Relaxed point defects in Ta3W (Immm)

Each is one defect in a periodic cell, named by the atoms that it adds and removes. Nearby atoms may have rearranged, and its site needn't be the most stable one. Unless it was free, the lattice is the bulk crystal's, which may come from another functional.

Sn in place of one W atom (SnTa36W11), relaxed in r2SCAN:
48
Lattice="-9.7727 0 0 -3.2576 -9.2449 0 0 -4.6225 9.2633" pbc="T T T"
Ta -6.507 -9.232 0.001
Sn -11.396 -6.931 0.002
W -8.157 -6.933 0.002
W -4.862 -6.929 0.002
Ta -9.701 -4.555 0.003
Ta -6.512 -4.629 0.002
Ta -3.307 -4.54 0.002
W -8.13 -2.301 0.002
W -4.881 -2.308 0.002
W -1.632 -2.314 0.002
Ta -6.456 -0.077 0.002
Ta -0.061 -0.061 0
Ta -6.51 -6.931 2.24
Ta -9.765 -2.308 2.238
Ta -6.514 -2.305 2.243
Ta -3.252 -2.313 2.244
Ta -9.707 -6.935 2.308
Ta -3.311 -6.931 2.306
Ta -11.4 -9.233 2.39
Ta -8.135 -9.246 2.403
Ta -4.883 -9.239 2.401
Ta -8.134 -4.62 2.403
Ta -4.89 -4.618 2.403
Ta -1.616 -4.631 2.389
Ta -11.397 -11.554 4.629
W -9.766 -9.243 4.635
W -6.51 -9.242 4.633
W -3.254 -9.242 4.632
Ta -11.396 -6.93 4.638
W -9.768 -4.62 4.634
W -6.511 -4.614 4.634
W -3.252 -4.625 4.633
Ta -4.863 -2.31 4.614
Ta -1.641 -2.305 4.614
Ta -8.121 -6.935 4.653
Ta -4.899 -6.929 4.653
Ta -11.392 -9.251 6.878
Ta -8.137 -9.245 6.865
Ta -4.885 -9.239 6.864
Ta -8.146 -4.608 6.878
Ta -4.872 -4.621 6.863
Ta -1.629 -4.619 6.864
Ta -9.709 -11.553 6.961
Ta -6.51 -11.554 7.027
Ta -3.313 -11.549 6.959
Ta -9.771 -6.931 7.029
Ta -6.511 -6.926 7.023
Ta -3.248 -6.934 7.024
